Relaxed structures: P63/mmc Ti3SiC2(0001) on Im-3m W(110)

5 cells of Ti3SiC2(0001) on 6 of W(110), with [1-100] along [1-1-1]; the film is strained by +3.0% and +0.9% in the plane and −1.4% along its normal. The learned potential PET-MAD placed the film on the substrate, for up to three pairs of terminations. DFT then relaxed up to 6 Å on each side of the interface, with the rest of the substrate held and the rest of the film rigid, and the same atoms of each slab alone.

The interface (20 C, 10 Si, 30 Ti and 36 W atoms), relaxed in r2SCAN+rVV10:
96
Lattice="5.4713 0 0 -2.7356 7.7376 0 0 0 43.2" pbc="T T F"
W 0.913 1.292 7.067
W 3.648 1.292 7.067
W 0.001 3.872 7.067
W 2.737 3.872 7.067
W -0.911 6.451 7.067
W 1.825 6.451 7.067
W 0.001 0.001 9.218
W 2.737 0.001 9.218
W -0.911 2.58 9.218
W 1.825 2.58 9.218
W -1.823 5.16 9.218
W 0.913 5.16 9.218
W 0.912 1.29 11.446
W 3.648 1.29 11.446
W 0 3.869 11.446
W 2.736 3.869 11.446
W -0.912 6.448 11.446
W 1.824 6.448 11.446
W 1.821 2.571 13.68
W 4.557 2.57 13.674
W 0.908 5.148 13.673
W 3.646 5.147 13.682
W -0.003 7.729 13.679
W 2.732 7.731 13.679
W 0.896 1.277 15.908
W 3.63 1.276 15.92
W 0.006 3.841 15.919
W 2.733 3.848 15.903
W -0.914 6.425 15.907
W 1.824 6.432 15.911
W 2.695 0.011 18.126
W -1.752 5.13 18.094
W 2.655 7.656 18.103
W 1.78 2.542 18.163
W 4.541 2.552 18.159
W 0.963 5.126 18.157
Ti 0.362 0.568 20.599
Ti 3.061 2.016 20.597
Ti 0.273 3.61 20.56
Ti 2.945 5.107 20.616
Ti 0.293 6.635 20.599
C 2.142 0.473 21.682
C -0.614 2.046 21.689
C 2.097 3.566 21.683
C -0.659 5.123 21.678
C 2.117 6.696 21.661
Ti 3.949 0.479 22.952
Ti 1.208 2.043 22.954
Ti 3.936 3.579 22.956
Ti 1.193 5.123 22.956
Ti -1.542 6.672 22.95
C 0.294 0.481 24.229
C 3.028 2.03 24.229
C 0.29 3.577 24.224
C 3.023 5.126 24.226
C 0.292 6.673 24.224
Ti 2.111 0.481 25.309
Ti -0.625 2.028 25.309
Ti 2.111 3.576 25.309
Ti -0.625 5.123 25.309
Ti 2.111 6.671 25.309
Si 3.922 0.479 27.305
Si 1.186 2.027 27.305
Si 3.922 3.574 27.305
Si 1.186 5.122 27.305
Si -1.549 6.669 27.305
Ti 2.113 0.479 29.301
Ti -0.623 2.027 29.301
Ti 2.113 3.574 29.301
Ti -0.623 5.122 29.301
Ti 2.113 6.669 29.301
C 0.291 0.479 30.389
C 3.026 2.027 30.389
C 0.291 3.574 30.389
C 3.026 5.122 30.389
C 0.291 6.669 30.389
Ti 3.937 0.48 31.663
Ti 1.201 2.028 31.663
Ti 3.937 3.575 31.663
Ti 1.201 5.123 31.663
Ti -1.534 6.67 31.663
C 2.113 0.479 32.928
C -0.623 2.026 32.928
C 2.113 3.574 32.928
C -0.623 5.121 32.928
C 2.113 6.669 32.928
Ti 0.29 0.48 34.02
Ti 3.026 2.027 34.02
Ti 0.29 3.575 34.02
Ti 3.026 5.122 34.02
Ti 0.29 6.67 34.02
Si 3.946 0.492 36.148
Si 1.21 2.04 36.148
Si 3.946 3.588 36.148
Si 1.21 5.135 36.148
Si -1.525 6.683 36.148

The strained slab of P63/mmc Ti3SiC2(0001) alone (20 C, 10 Si and 30 Ti atoms), relaxed in r2SCAN+rVV10:
60
Lattice="5.4713 0 0 -2.7356 7.7376 0 0 0 28.8" pbc="T T F"
Ti 0.281 0.423 6.629
Ti 3.017 1.97 6.629
Ti 0.281 3.518 6.629
Ti 3.017 5.065 6.629
Ti 0.281 6.613 6.629
C 2.096 0.423 7.623
C -0.639 1.97 7.623
C 2.096 3.518 7.623
C -0.639 5.065 7.623
C 2.096 6.612 7.623
Ti 3.923 0.422 8.954
Ti 1.187 1.969 8.954
Ti 3.923 3.517 8.954
Ti 1.187 5.064 8.954
Ti -1.548 6.612 8.954
C 0.278 0.421 10.209
C 3.014 1.969 10.209
C 0.278 3.516 10.209
C 3.014 5.064 10.209
C 0.278 6.611 10.209
Ti 2.1 0.421 11.289
Ti -0.636 1.968 11.289
Ti 2.1 3.516 11.289
Ti -0.636 5.063 11.289
Ti 2.1 6.611 11.289
Si 3.911 0.419 13.285
Si 1.175 1.966 13.285
Si 3.911 3.514 13.285
Si 1.175 5.061 13.285
Si -1.561 6.609 13.285
Ti 2.102 0.419 15.281
Ti -0.634 1.967 15.281
Ti 2.102 3.514 15.281
Ti -0.634 5.062 15.281
Ti 2.102 6.609 15.281
C 0.28 0.419 16.369
C 3.015 1.967 16.369
C 0.28 3.514 16.369
C 3.015 5.062 16.369
C 0.28 6.609 16.369
Ti 3.926 0.42 17.643
Ti 1.19 1.968 17.643
Ti 3.926 3.515 17.643
Ti 1.19 5.063 17.643
Ti -1.546 6.61 17.643
C 2.102 0.419 18.908
C -0.634 1.966 18.908
C 2.102 3.514 18.908
C -0.634 5.061 18.908
C 2.102 6.609 18.908
Ti 0.279 0.42 20
Ti 3.015 1.967 20
Ti 0.279 3.515 20
Ti 3.014 5.062 20
Ti 0.279 6.61 20
Si 3.935 0.432 22.128
Si 1.199 1.98 22.128
Si 3.935 3.527 22.128
Si 1.199 5.075 22.128
Si -1.536 6.622 22.128

The interface (20 C, 10 Si, 30 Ti and 36 W atoms), relaxed in r2SCAN+rVV10:
96
Lattice="5.4713 0 0 -2.7356 7.7376 0 0 0 43.2" pbc="T T F"
W 0.913 1.292 7.37
W 3.648 1.292 7.37
W 0.001 3.872 7.37
W 2.737 3.872 7.37
W -0.911 6.451 7.37
W 1.825 6.451 7.37
W 0.001 0.001 9.521
W 2.737 0.001 9.521
W -0.911 2.58 9.521
W 1.825 2.58 9.521
W -1.823 5.16 9.521
W 0.913 5.16 9.521
W 0.912 1.29 11.749
W 3.648 1.29 11.749
W 0 3.869 11.749
W 2.736 3.869 11.749
W -0.912 6.448 11.749
W 1.824 6.448 11.749
W 2.731 0.006 13.984
W 5.461 0.012 13.983
W 1.817 2.591 13.981
W 4.553 2.59 13.982
W 0.905 5.171 13.984
W 3.64 5.168 13.981
W 0.891 1.308 16.207
W 3.63 1.317 16.216
W -0.018 3.883 16.218
W 2.727 3.888 16.211
W -0.938 6.459 16.204
W 1.811 6.463 16.228
W 2.672 0.028 18.389
W 1.768 2.626 18.426
W 4.486 2.61 18.441
W 0.912 5.187 18.403
W -0.021 0.062 18.481
W -1.814 5.202 18.479
Si 3.797 0.619 20.505
Si 0.47 1.966 20.483
Si 3.077 3.551 20.467
Si -0.207 6.139 20.48
Si 2.41 6.145 20.515
Ti 1.271 3.628 22.542
Ti 1.246 0.486 22.554
Ti 4.038 2.117 22.575
Ti -1.541 5.195 22.557
Ti 1.209 6.731 22.653
C 2.158 2.08 23.596
C -0.557 3.656 23.626
C 4.926 0.549 23.651
C 2.146 5.172 23.671
C -0.603 6.729 23.695
Ti 3.065 0.552 24.929
Ti 0.344 2.096 24.92
Ti 3.072 3.636 24.92
Ti 0.322 5.177 24.922
Ti 3.067 6.729 24.935
C 1.243 0.542 26.194
C 3.979 2.089 26.194
C 1.243 3.637 26.194
C -1.492 5.184 26.194
C 1.243 6.732 26.194
Ti 4.892 0.542 27.282
Ti 2.156 2.089 27.282
Ti -0.579 3.637 27.282
Ti 2.156 5.184 27.282
Ti -0.579 6.732 27.282
Si 3.081 0.542 29.279
Si 0.346 2.089 29.279
Si 3.081 3.636 29.279
Si 0.346 5.184 29.279
Si 3.081 6.732 29.279
Ti 4.89 0.544 31.276
Ti 2.154 2.092 31.276
Ti -0.582 3.64 31.276
Ti 2.154 5.187 31.276
Ti -0.582 6.735 31.276
C 1.241 0.543 32.355
C 3.977 2.09 32.355
C 1.241 3.638 32.355
C -1.494 5.185 32.355
C 1.241 6.733 32.355
Ti 3.063 0.543 33.611
Ti 0.328 2.091 33.611
Ti 3.064 3.638 33.611
Ti 0.328 5.186 33.611
Ti 3.063 6.733 33.611
C 4.888 0.542 34.931
C 2.152 2.089 34.931
C -0.584 3.637 34.931
C 2.152 5.184 34.931
C -0.584 6.732 34.931
Ti 1.233 0.542 35.894
Ti 3.969 2.09 35.894
Ti 1.233 3.637 35.894
Ti -1.503 5.185 35.894
Ti 1.233 6.732 35.894

The strained slab of P63/mmc Ti3SiC2(0001) alone (20 C, 10 Si and 30 Ti atoms), relaxed in r2SCAN+rVV10:
60
Lattice="5.4713 0 0 -2.7356 7.7376 0 0 0 28.8" pbc="T T F"
Si 2.343 5.393 6.506
Si 0.07 5.236 6.737
Si -1.491 6.987 6.653
Si -0.258 2.901 6.819
Si 2.851 3.206 6.932
Ti 1.193 0.655 8.881
Ti 1.202 3.73 8.931
Ti -1.556 5.191 8.881
Ti 1.163 6.746 8.887
Ti 3.919 2.173 8.977
C 4.86 0.587 9.908
C -0.635 6.804 9.946
C 2.081 2.159 10.005
C -0.646 3.698 10.02
C 2.09 5.274 9.981
Ti 3.019 6.796 11.232
Ti 2.999 0.598 11.251
Ti 0.282 2.162 11.268
Ti 3.007 3.709 11.275
Ti 0.258 5.258 11.259
C 1.182 0.608 12.524
C 3.918 2.156 12.524
C 1.182 3.703 12.524
C -1.553 5.251 12.524
C 1.182 6.798 12.524
Ti 4.831 0.608 13.612
Ti 2.095 2.156 13.612
Ti -0.64 3.703 13.612
Ti 2.095 5.251 13.612
Ti -0.64 6.798 13.612
Si 3.021 0.608 15.609
Si 0.285 2.155 15.609
Si 3.021 3.703 15.609
Si 0.285 5.25 15.609
Si 3.021 6.798 15.609
Ti 4.829 0.611 17.606
Ti 2.093 2.158 17.606
Ti -0.643 3.706 17.606
Ti 2.093 5.253 17.606
Ti -0.643 6.801 17.606
C 1.18 0.609 18.685
C 3.916 2.157 18.685
C 1.18 3.704 18.685
C -1.555 5.252 18.685
C 1.18 6.799 18.685
Ti 3.003 0.61 19.941
Ti 0.267 2.157 19.941
Ti 3.003 3.705 19.941
Ti 0.267 5.252 19.941
Ti 3.003 6.8 19.941
C 4.827 0.608 21.26
C 2.091 2.156 21.26
C -0.644 3.703 21.26
C 2.091 5.251 21.26
C -0.644 6.798 21.26
Ti 1.172 0.609 22.224
Ti 3.908 2.156 22.224
Ti 1.172 3.704 22.224
Ti -1.564 5.251 22.224
Ti 1.172 6.799 22.224
